Relaxed structures from a DFT study of the aqueous cleavage of the Si-Ge bond of SiH2(GeH3)-GeH3 (a cluster model of SiGe) by H3PO4; 3 further explicit waters

They can include metastable forms and fragments. Learned potentials proposed many of the starting structures.

The reactants' complex (2 Ge, 17 H, 7 O, 1 P and 1 Si atoms, singlet), relaxed in B3LYP-D4 in a continuum of water:
28
pbc="F F F"
Ge -2.325 2.974 -1.035
Si -0.137 2.336 -1.755
Ge 1.472 2.86 -0.068
O 1.682 -0.748 -0.212
P 1.996 -1.103 1.291
O 1.991 -2.679 1.418
O 0.814 -0.558 2.169
O 3.304 -0.565 1.716
O -1.527 -0.393 1.107
O -0.204 -3.974 0.613
O -0.579 -1.818 -1.029
H -3.409 2.569 -2.056
H -2.404 4.5 -0.823
H -2.669 2.3 0.312
H -0.122 0.885 -2.071
H 0.197 3.075 -3.004
H 2.875 2.328 -0.423
H 1.051 2.272 1.291
H 1.567 4.394 0.086
H 0.835 -1.134 -0.597
H 1.153 -3.156 1.148
H -0.113 -0.476 1.744
H -1.805 0.519 0.926
H -1.377 -0.806 0.226
H -0.892 -4.071 1.292
H -0.017 -4.876 0.306
H -0.55 -2.712 -0.613
H -0.809 -1.94 -1.962

The products' complex (2 Ge, 17 H, 7 O, 1 P and 1 Si atoms, singlet), relaxed in B3LYP-D4 in a continuum of water:
28
pbc="F F F"
Ge 1.01 3.106 1.622
Si 1.713 1.061 0.606
Ge 1.882 -2.719 -1.153
O -1.425 1.935 -1.027
P -0.243 1.154 -1.699
O 0.56 2.03 -2.578
O -0.815 -0.074 -2.478
O 0.572 0.516 -0.504
O -2.309 1.066 1.215
O -1.34 -1.488 1.459
O -2.037 -1.907 -1.16
H 0.674 4.159 0.55
H -0.228 2.892 2.515
H 2.155 3.646 2.504
H 2.999 1.236 -0.109
H 1.834 -0.039 1.587
H 2.697 -4.025 -1.199
H 2.834 -1.522 -1.311
H 1.156 -2.623 0.199
H -1.681 -2.764 -1.441
H -1.942 0.162 1.374
H -1.304 -0.795 -1.936
H -1.911 1.626 1.9
H 0.855 -2.719 -2.296
H -0.381 -1.6 1.566
H -1.741 -2.055 2.137
H -1.793 -1.825 -0.206
H -1.789 1.564 -0.141

An intermediate (2 Ge, 17 H, 7 O, 1 P and 1 Si atoms, singlet), relaxed in B3LYP-D4 in a continuum of water:
28
pbc="F F F"
Ge 3.076 -1.467 2.883
Si 3.068 0.904 2.589
Ge 0.006 -1.146 -2.588
O -0.19 -0.238 1.526
P 0.583 0.966 0.875
O -0.317 2.078 0.451
O 1.514 0.418 -0.253
O 1.567 1.424 1.997
O -2.455 1.643 -3.062
O -2.607 1.498 -0.519
O -2.313 -1.023 0.14
H 1.966 -1.888 3.864
H 2.858 -2.178 1.537
H 4.442 -1.89 3.46
H 3.221 1.638 3.864
H 4.099 1.353 1.625
H 0.588 -2.266 -3.554
H -0.786 -0.36 -3.737
H -1.265 -2.008 -2.124
H -3.309 1.486 -3.498
H -2 -1.499 -0.66
H 1.037 -0.089 -1.047
H -2.565 1.562 -1.549
H -1.875 0.91 -3.36
H -1.7 1.803 -0.147
H -2.646 0.518 -0.286
H -3.001 -1.577 0.544
H -0.997 -0.571 1.029

A reactant or product on its own (1 Ge, 7 H, 4 O, 1 P and 1 Si atoms, singlet), relaxed in B3LYP-D4 in a continuum of water:
14
pbc="F F F"
O -1.527 0.171 -1.576
P -1.116 1.11 -0.52
O -1.842 0.916 0.877
O -1.359 2.596 -0.996
O 0.384 1.055 -0.095
Si 1.445 -0.041 0.645
Ge 1.044 -2.249 -0.173
H -2.809 0.807 0.833
H -1.116 3.296 -0.362
H 2.789 0.47 0.302
H 1.222 0.067 2.106
H -0.387 -2.694 0.18
H 1.225 -2.29 -1.701
H 2.049 -3.215 0.482
